Relaxed surfaces of YBi15O24 (Pm)

Miller indices refer to the conventional cell with roughly a = 7.9 Å, b = 7.8 Å, c = 11.4 Å, beta = 90.9°. A slab's termination, or an adsorbate's site, needn't be the most stable one. Unless it was free, the lattice is the bulk crystal's, which may come from another functional.

A (11-2) slab (45 Bi, 72 O and 3 Y atoms), relaxed in r2SCAN+rVV10 with the first 40 atoms held:
120
Lattice="10.8796 0 0 0.0736 15.4807 0 0 0 26.013" pbc="T T F"
O 3.867 7.11 11.641
O 9.356 14.912 11.566
O 6.635 7.838 11.688
O 1.296 0.152 11.823
Bi 7.993 9.421 12.012
O 1.752 11.376 11.998
Bi 7.916 1.516 12.116
O 0.614 3.513 12.092
O 6.997 3.627 12.131
Bi 2.559 5.469 12.137
Bi 8.013 5.577 12.061
Bi 2.554 9.343 12.089
O 6.104 11.227 12.096
Bi 2.656 13.386 12.09
Bi 2.627 1.692 12.152
Bi 8.158 13.295 12.191
O 3.971 0.052 12.521
O 1.227 7.036 12.505
O 9.349 7.768 12.491
O 6.8 14.852 12.563
O 9.354 5.027 13.663
O 6.689 5.875 13.653
O 3.935 12.761 13.688
O 1.302 13.619 13.671
O 6.1 1.683 13.903
Bi 5.361 7.453 14.007
O 0.708 9.345 13.96
Bi 10.835 11.379 13.996
Bi 10.908 15.246 14.02
O 1.781 1.601 14.129
Bi 10.781 3.468 14.137
Y 5.545 3.823 14.073
Bi 10.781 7.349 14.088
O 7.218 9.276 14.056
Bi 5.387 11.216 14.142
Bi 5.478 15.191 14.158
O 4.039 5.72 14.303
O 9.429 13.642 14.349
O 1.242 5.057 14.433
O 6.729 12.796 14.447
O 0.504 4.438 7.937
Bi 1.591 13.144 7.913
Bi 7.062 5.339 7.991
O 5.954 12.112 7.951
Bi 2.171 5.573 8.119
Bi 7.594 13.297 8.095
Bi 2.554 1.685 8.202
Bi 7.988 9.385 8.185
O 5.949 3.013 8.339
O 1.039 7.667 8.266
O 0.538 10.836 8.251
O 6.4 15.369 8.283
Bi 7.665 1.8 8.517
Bi 2.274 9.668 8.557
O 8.664 11.475 8.729
O 1.932 15.09 8.718
O 7.571 7.25 8.759
O 3.223 3.754 8.88
O 8.42 4.052 8.873
O 2.886 11.947 9.003
O 10.883 13.372 9.32
O 0.912 1.997 9.464
O 6.488 9.747 9.615
O 5.749 5.436 9.65
O 9.439 9.147 9.671
O 3.887 1.317 9.77
Bi 10.573 3.725 9.893
Bi 10.805 7.407 10.05
Bi 5.305 7.685 10.048
Bi 10.353 11.299 9.976
Bi 5.219 11.494 9.984
Y 10.853 0.032 10.125
Bi 4.943 3.428 10.114
Bi 5.39 15.088 10.109
O 9.224 1.789 10.188
O 1.684 5.766 10.162
O 7.173 13.468 10.175
O 3.822 9.678 10.303
O 6.584 1.321 10.494
O 1.199 9.108 10.481
O 1.311 11.599 15.629
O 4.121 3.302 15.767
O 6.824 3.873 15.808
O 9.582 11.035 15.781
Bi 2.669 5.243 16.002
O 6.046 6.965 16.018
Bi 2.937 9.528 15.954
Bi 2.605 13.325 16.022
O 0.74 14.847 16.01
O 1.995 7.488 16.111
Bi 8.074 13.024 16.054
Bi 2.764 1.494 16.236
Bi 8.448 1.844 16.179
Bi 8.018 5.576 16.277
Bi 8.166 9.184 16.321
O 7.554 15.283 16.42
O 3.943 11.592 16.455
O 1.518 3.236 16.617
O 6.969 10.962 16.639
O 9.465 3.921 16.667
O 4.59 9.143 17.227
O 4.894 1.14 17.298
O 10.081 1.4 17.399
O 10.053 9.006 17.544
O 5.894 13.372 17.453
Bi 5.625 3.355 17.604
Bi 0.183 11.167 17.558
O 1.809 9.782 17.744
Y 0.776 7.705 17.85
O 7.335 2.144 17.929
O 0.625 5.616 17.948
O 1.577 13.043 17.861
O 6.913 5.369 18.046
Bi 5.36 11.271 17.95
Bi 0.07 3.542 18.117
Bi 5.611 7.334 18.053
Bi 0.379 15.109 18.086
O 1.919 0.84 18.219
O 7.214 8.549 18.225
Bi 6.358 15.346 18.163

A (111) slab (45 Bi, 72 O and 3 Y atoms), relaxed in r2SCAN+rVV10 with the first 49 atoms held:
120
Lattice="10.8796 0 0 5.1965 12.4626 0 0 0 29.9808" pbc="T T F"
O 6.875 9.402 11.95
O 6.478 3.574 12.181
O 3.828 2.909 12.252
Bi 2.371 1.136 12.424
Bi 10.509 7.328 12.515
Bi 7.961 1.161 12.602
Bi 5.078 7.519 12.62
O 3.656 5.882 12.674
O 11.896 5.043 12.892
O 12.312 11.73 13.176
O 5.751 11.97 13.177
O 6.424 6.082 13.377
O 9.137 5.301 13.578
Bi 10.57 3.656 13.716
Bi 5.15 3.767 13.787
O 9.058 8.271 13.82
Bi 13.281 9.861 13.824
Bi 7.779 9.986 13.876
O 11.852 7.568 14.107
O 5.948 1.825 14.299
O 1.452 1.826 14.419
O 6.425 8.573 14.623
Bi 13.222 6.206 14.928
O 3.673 7.941 14.871
Bi 10.432 12.345 14.939
Bi 7.781 6.305 14.976
O 14.479 10.989 15.139
Y 10.879 0.061 15.251
O 11.923 10.03 15.416
O 7.006 4.329 15.522
O 11.377 4.442 15.555
O 6.493 10.987 15.905
O 9.167 10.296 16.044
O 3.808 0.85 16.25
Bi 7.893 2.435 16.158
Bi 2.467 2.543 16.234
Bi 10.601 8.639 16.267
Bi 5.151 8.788 16.273
O 6.576 0.134 16.535
O 5.893 6.828 16.707
O 12.421 6.969 16.815
O 1.143 1.141 17.046
O 9.373 0.477 17.116
Bi 13.113 11.166 17.288
Bi 5.175 4.895 17.379
O 9.201 3.45 17.539
Bi 10.624 5.087 17.485
Bi 7.823 11.191 17.466
O 6.561 2.611 17.757
Bi 5.096 9.366 7.735
O 6.55 7.46 8.074
Bi 10.325 9.523 8.236
O 12.226 8.646 8.313
O 5.894 1.374 8.563
Bi 11.566 6.294 8.638
O 3.945 7.898 8.732
Bi 5.279 6.031 8.831
O 14.543 10.579 8.777
Bi 2.602 0.434 8.927
O 9.862 7.527 8.851
O 2.006 2.401 9
Bi 7.597 0.336 9.145
O 6.416 9.969 9.236
O 6.509 4.324 9.613
O 11.734 10.978 9.661
Bi 10.776 2.547 9.925
O 10.963 4.673 9.928
Bi 13.453 9.064 9.943
O 9.232 10.076 9.958
Bi 7.571 8.431 10.108
Y 5.285 2.502 10.327
O 12.597 6.802 10.398
O 1.164 0.156 10.484
O 3.841 0.748 10.518
O 5.804 6.875 10.695
O 9.159 0.163 11.12
O 6.622 0.939 11.057
Bi 7.872 4.838 11.242
O 9.006 3.06 11.316
Bi 2.354 4.789 11.303
Bi 5.098 11.163 11.297
Bi 10.51 11.14 11.428
O 11.861 2.604 11.755
O 11.319 9.263 11.984
O 6.984 9.272 18.031
O 11.348 9.488 18.064
O 11.994 3.615 18.214
O 3.968 3.149 18.511
Bi 5.122 1.34 18.632
Bi 10.643 1.511 18.578
Bi 7.849 7.372 18.579
Bi 13.171 7.603 18.783
O 3.974 6.129 18.858
O 6.456 5.191 19.021
O 12.135 11.9 19.235
O 11.97 6.07 19.505
O 5.708 11.915 19.525
O 9.117 5.569 19.76
O 2.13 1.566 19.929
O 9.122 8.548 19.924
Bi 4.876 9.772 19.884
Bi 2.312 3.68 19.989
Y 10.718 10.216 20.03
Bi 7.724 3.791 20.09
O 6.599 7.655 20.319
O 6.112 1.845 20.478
Bi 5.196 6.064 20.803
O 11.961 8.596 20.814
O 8.586 11.029 20.821
O 14.244 10.827 20.993
Bi 7.562 0.265 21.055
O 11.188 3.888 21.066
Bi 10.638 5.862 21.133
O 3.893 8.152 21.14
Bi 6.92 12.373 21.192
O 6.123 10.106 21.529
O 6.837 4.841 21.619
Bi 7.936 9.046 21.6
O 11.665 11.18 21.887
Bi 13.297 9.364 22.184

A (11-2) slab (75 Bi, 120 O and 5 Y atoms), relaxed in r2SCAN+rVV10 with the first 80 atoms held:
200
Lattice="10.8796 0 0 0.0736 15.4807 0 0 0 33.8453" pbc="T T F"
O 9.354 5.027 13.663
O 6.689 5.875 13.653
O 3.935 12.761 13.688
O 1.302 13.619 13.671
O 6.1 1.683 13.903
Bi 5.361 7.453 14.007
O 0.708 9.345 13.96
Bi 10.835 11.379 13.996
Bi 10.908 15.246 14.02
O 1.781 1.601 14.129
Bi 10.781 3.468 14.137
Y 5.545 3.823 14.073
Bi 10.781 7.349 14.088
O 7.218 9.276 14.056
Bi 5.387 11.216 14.142
Bi 5.478 15.191 14.158
O 4.039 5.72 14.303
O 9.429 13.642 14.349
O 1.242 5.057 14.433
O 6.729 12.796 14.447
O 3.948 3.205 15.482
O 9.412 10.884 15.557
O 1.301 11.612 15.604
O 6.842 3.926 15.74
Bi 2.658 13.195 15.928
O 7.298 15.15 15.914
Bi 8.128 1.68 16.006
Bi 2.582 5.29 16.033
O 6.159 7.288 16.008
O 1.663 7.401 16.047
Bi 2.678 9.351 15.977
Bi 8.099 13.117 16.005
O 0.77 15.001 16.012
Bi 2.75 1.588 16.107
Bi 8.172 5.466 16.068
Bi 8.104 9.243 16.053
O 9.516 3.826 16.437
O 6.773 10.81 16.421
O 4.014 11.542 16.408
O 1.392 3.146 16.479
O 9.407 1.055 17.604
O 6.774 1.913 17.587
O 4.02 8.801 17.579
O 1.355 9.649 17.569
O 0.766 5.457 17.819
Bi 5.5 3.539 17.936
Bi 10.907 11.227 17.923
O 6.254 13.119 17.877
Bi 5.501 15.153 17.912
O 7.327 5.375 18.045
Y 0.211 7.597 17.989
Bi 5.447 11.123 18.004
O 1.883 13.05 17.972
Bi 0.07 3.484 18.074
Bi 5.447 7.243 18.053
Bi 10.932 14.99 18.058
O 9.585 9.494 18.219
O 4.022 1.935 18.266
O 6.788 8.831 18.349
O 1.321 1.09 18.363
O 9.494 6.979 19.398
O 4.078 14.658 19.474
O 6.847 15.387 19.52
O 1.508 7.7 19.656
Bi 8.13 1.488 19.844
O 1.89 3.443 19.831
Bi 2.692 1.41 19.921
O 6.242 3.294 19.928
Bi 2.794 5.454 19.922
Bi 8.127 9.064 19.949
O 0.825 11.062 19.924
Bi 8.224 13.125 19.893
Bi 8.295 5.362 20.023
Bi 2.838 9.24 19.984
O 7.209 11.175 19.964
Bi 2.77 13.017 19.97
O 1.439 14.584 20.337
O 9.56 15.316 20.324
O 6.938 6.92 20.395
O 4.182 7.6 20.353
Bi 1.608 13.131 7.922
Bi 7.032 5.306 8.024
Bi 2.169 5.621 8.144
O 5.797 12.18 8.058
Bi 7.495 13.298 8.09
Bi 2.511 1.582 8.207
O 1.056 7.783 8.181
Bi 7.931 9.302 8.187
O 0.521 10.867 8.164
O 5.822 3.003 8.304
O 6.32 15.392 8.332
O 0.282 4.897 8.357
Bi 7.549 1.776 8.549
Bi 2.263 9.714 8.584
O 8.567 11.438 8.638
O 7.501 7.207 8.847
O 1.949 15.04 8.807
O 2.996 3.712 8.958
O 8.279 4.004 9.055
O 10.757 13.39 9.136
O 0.687 1.941 9.205
O 2.773 11.961 9.186
O 5.559 5.441 9.518
O 9.45 9.126 9.606
O 6.454 9.733 9.622
O 3.828 1.308 9.8
Bi 10.267 11.313 9.854
Bi 10.44 3.591 10.005
Bi 10.893 7.418 9.966
Bi 4.817 3.433 10.078
O 2.131 6.26 10.131
Bi 5.244 7.678 10.095
Bi 5.17 11.453 10.069
Y 10.848 15.447 10.118
O 9.122 1.64 10.225
O 7.276 13.585 10.177
Bi 5.381 15.093 10.204
O 3.815 9.679 10.378
O 1.165 9.216 10.48
O 6.478 1.399 10.551
O 6.622 7.829 11.706
O 1.242 0.202 11.773
O 9.651 14.69 11.786
O 4.158 7.02 11.887
O 0.641 3.363 12.092
Bi 8.068 5.673 12.078
Bi 7.914 9.437 12.053
O 6.147 11.053 12.125
Bi 2.673 13.374 12.102
Bi 2.561 1.709 12.184
Bi 7.798 1.655 12.208
O 6.995 3.644 12.217
Bi 2.644 5.571 12.152
Bi 2.459 9.397 12.174
O 1.765 11.376 12.239
Bi 8.189 13.307 12.23
O 1.256 7.114 12.502
O 6.814 14.904 12.537
O 3.919 0.019 12.589
O 9.269 7.694 12.564
O 9.72 12.688 21.413
O 4.134 4.879 21.479
O 1.418 5.662 21.506
O 6.994 13.423 21.547
O 6.213 9.255 21.62
O 0.779 1.427 21.711
Bi 0.114 3.427 21.748
O 7.207 1.235 21.839
Bi 0.094 7.284 21.815
Bi 5.677 15.036 21.804
Bi 5.578 3.341 21.936
Bi 5.572 7.3 21.948
Bi 0.22 11.053 21.943
Y 5.862 11.383 21.907
Bi 10.94 14.854 21.876
O 2.01 9.358 21.969
O 4.293 13.053 21.981
O 9.447 5.836 22.135
O 6.971 4.858 22.279
O 1.554 12.618 22.309
O 1.481 3.652 23.396
O 9.736 3.138 23.538
O 4.446 10.839 23.663
O 7.119 11.401 23.69
Bi 3.149 1.61 23.753
Bi 2.726 5.409 23.813
O 0.797 6.858 23.818
Bi 3.067 12.782 23.779
Bi 8.258 5.123 23.917
O 6.188 14.42 23.851
O 2.357 15.048 23.921
Bi 8.345 1.266 24.146
Bi 3.041 9.069 24.056
Bi 8.756 9.421 24.078
O 4.13 3.714 24.243
Bi 8.25 13.128 24.204
O 7.795 7.377 24.326
O 7.188 3.047 24.533
O 1.871 10.828 24.539
O 9.732 11.501 24.579
O 4.82 1.262 25.013
O 5.163 8.684 25.127
O 10.228 1.08 25.287
Bi 0.36 3.248 25.32
O 6.124 5.46 25.251
O 10.403 8.997 25.282
O 1.995 1.869 25.529
Bi 5.878 10.88 25.482
Y 1.05 15.268 25.594
O 1.74 5.086 25.657
Bi 5.52 3.398 25.762
O 7.607 9.682 25.814
O 0.877 13.213 25.834
Bi 0.553 7.172 25.904
O 7.119 12.922 25.937
Bi 5.831 14.899 25.872
O 7.452 0.518 25.995
Bi 6.552 7.432 26.022
O 2.241 8.281 25.985
Bi 0.382 11.151 25.998

A (011) slab (30 Bi, 48 O and 2 Y atoms), relaxed in r2SCAN+rVV10 with the first 34 atoms held:
80
Lattice="7.7674 0 0 -0.1928 13.5013 0 0 0 27.0412" pbc="T T F"
O -0.038 4.158 11.308
O 3.097 4.018 11.417
O 1.526 8.108 11.449
Bi 3.598 1.958 11.859
Bi 7.352 1.955 11.857
Bi 5.459 5.364 11.888
Bi 1.599 5.482 11.947
Bi 5.518 12.133 11.904
Bi 3.428 8.863 11.965
Bi 7.409 8.89 11.983
Bi 1.584 12.235 11.996
O 5.476 2.733 12.389
O 3.835 6.747 12.362
O 6.94 6.825 12.453
O 1.527 10.408 13.021
O 3.835 13.087 12.958
O 6.845 13.25 13.102
O 3.097 2.294 13.939
O 5.455 5.013 13.947
O 7.729 2.244 14.109
O 2.999 8.614 14.532
O 1.623 12.664 14.562
O -0.084 8.743 14.652
Bi 5.459 3.222 15.022
Bi 3.513 6.561 15.005
Bi 7.313 6.624 15.048
Bi 5.518 9.994 15.034
Bi 1.599 3.32 15.11
Bi 1.584 10.117 15.095
Bi 3.487 13.391 15.059
Y -0.001 0.056 15.173
O 5.393 7.326 15.528
O 3.835 11.323 15.539
O 6.845 11.516 15.638
O 2.797 5.922 7.521
O 5.502 9.664 7.679
O 7.45 6.25 8.151
O 2.877 12.982 8.346
O 1.714 3.164 8.351
Bi 1.524 7.252 8.403
O 7.566 13.222 8.423
Bi 5.478 7.828 8.603
Bi 5.566 0.783 8.731
Bi 3.55 10.818 8.762
Bi 7.235 10.986 8.765
Bi 3.413 4.238 8.943
Y -0.005 4.269 9.044
Bi 1.726 0.837 9.07
O 6.714 2.474 9.275
O 3.878 2.055 9.422
O 5.35 11.717 9.384
O 3.844 8.648 9.818
O 1.771 5.679 9.889
O 6.918 8.713 9.871
O 5.72 0.452 10.844
O 2.996 11.126 10.819
O -0.075 11.305 10.865
O 3.873 4.373 16.11
O 1.604 1.495 16.214
O 6.968 4.325 16.206
O 6.223 0.772 16.634
O 0.081 6.926 17.136
O 5.529 9.66 17.084
O 3.121 6.815 17.159
O 1.634 3.819 17.661
O 2.564 13.01 17.791
Bi 3.465 11.074 17.886
Bi 6.988 11.012 18.046
O 3.905 2.338 18.214
Bi 7.511 4.639 18.246
Bi 3.452 4.777 18.17
Bi 1.961 1.452 18.284
Bi 1.647 7.759 18.44
Bi 5.448 7.947 18.434
Bi 5.677 1.128 18.568
O 5.211 11.913 18.64
O 7.155 2.589 18.799
O 3.761 8.918 19.093
O 6.952 9.241 19.2
O 1.738 5.916 19.328

A (011) slab (45 Bi, 72 O and 3 Y atoms), relaxed in r2SCAN+rVV10 with the first 46 atoms held:
120
Lattice="7.7674 0 0 -0.1928 13.5013 0 0 0 33.3306" pbc="T T F"
O 1.527 10.408 13.021
O 3.835 13.087 12.958
O 6.845 13.25 13.102
O 3.097 2.294 13.939
O 5.455 5.013 13.947
O 7.729 2.244 14.109
O 2.999 8.614 14.532
O 1.623 12.664 14.562
O -0.084 8.743 14.652
Bi 5.459 3.222 15.022
Bi 3.513 6.561 15.005
Bi 7.313 6.624 15.048
Bi 5.518 9.994 15.034
Bi 1.599 3.32 15.11
Bi 1.584 10.117 15.095
Bi 3.487 13.391 15.059
Y -0.001 0.056 15.173
O 5.393 7.326 15.528
O 3.835 11.323 15.539
O 6.845 11.516 15.638
O 3.835 4.166 16.139
O 1.601 1.516 16.171
O 6.94 4.28 16.178
O 2.999 6.866 17.089
O 5.493 9.627 17.101
O -0.084 7.025 17.166
O 7.537 13.361 17.597
O 1.526 3.81 17.738
O 2.904 13.221 17.706
Bi 3.405 11.161 18.148
Bi 7.159 11.158 18.146
Bi 5.459 1.065 18.178
Bi 1.599 1.183 18.236
Bi 5.518 7.835 18.193
Bi 3.428 4.565 18.254
Bi 7.409 4.592 18.273
Bi 1.584 7.936 18.285
O 3.835 2.449 18.651
O 6.94 2.527 18.743
O 5.283 11.936 18.678
O 3.835 8.789 19.247
O 1.527 6.11 19.31
O 6.845 8.951 19.391
O 5.455 0.715 20.237
O 2.904 11.497 20.229
O 7.537 11.447 20.399
O 2.698 5.862 7.51
O 5.54 9.72 7.642
O 7.395 6.246 8.278
O 2.844 12.991 8.307
O 1.687 3.115 8.409
Bi 1.511 7.23 8.424
O 7.544 13.261 8.422
Bi 5.474 7.859 8.537
Bi 5.585 0.813 8.707
Bi 3.523 10.888 8.682
Bi 7.212 11 8.756
Bi 3.411 4.206 8.965
Bi 1.716 0.852 9.103
Y 0.011 4.273 9.166
O 6.668 2.508 9.309
O 3.863 2.019 9.414
O 5.323 11.744 9.372
O 3.758 8.607 9.704
O 1.797 5.695 9.932
O 6.839 8.77 9.877
O 2.912 11.07 10.743
O 5.667 0.468 10.845
O -0.122 11.361 10.871
O 3.161 3.999 11.309
O 0.054 4.138 11.419
O 1.508 8.013 11.474
Bi 3.664 1.877 11.832
Bi 3.401 8.86 11.825
Bi 7.334 1.896 11.93
Bi 5.53 5.335 11.875
Bi 5.521 12.13 11.866
Bi 1.737 5.531 12.009
Bi 7.426 8.877 11.974
Bi 1.578 12.218 11.991
O 3.848 6.703 12.219
O 5.487 2.725 12.459
O 6.937 6.831 12.463
O 3.127 4.4 20.871
O 1.607 8.296 20.893
O 7.7 4.471 21.029
Bi 3.615 2.245 21.225
Bi 5.622 5.588 21.32
Bi 7.365 2.264 21.364
Bi 1.602 5.852 21.393
Bi 3.426 9.193 21.383
Y 7.467 9.292 21.433
Bi 5.298 12.416 21.404
Bi 1.375 12.482 21.396
O 5.464 3.088 21.78
O 3.998 7.088 22.061
O 7.026 7.093 22.105
O 3.934 0.107 22.399
O 7.004 0.045 22.492
O 1.368 10.666 22.504
O 5.901 10.035 22.8
O 0.115 2.501 23.43
O 3.133 2.481 23.387
O 5.582 5.286 23.4
O 2.816 8.864 24.013
O 1.492 13.015 23.955
Bi 3.584 6.891 24.18
Bi 7.101 6.605 24.377
Bi 3.498 0.512 24.458
O 3.734 11.61 24.506
Bi 7.588 0.378 24.555
Bi 1.798 10.699 24.578
Bi 1.762 3.488 24.711
Bi 5.486 3.57 24.72
Bi 5.478 10.332 24.795
O 5.386 7.635 24.93
O 7.024 11.735 24.958
O 3.747 4.42 25.414
O 1.773 1.631 25.6
O 6.937 4.843 25.559
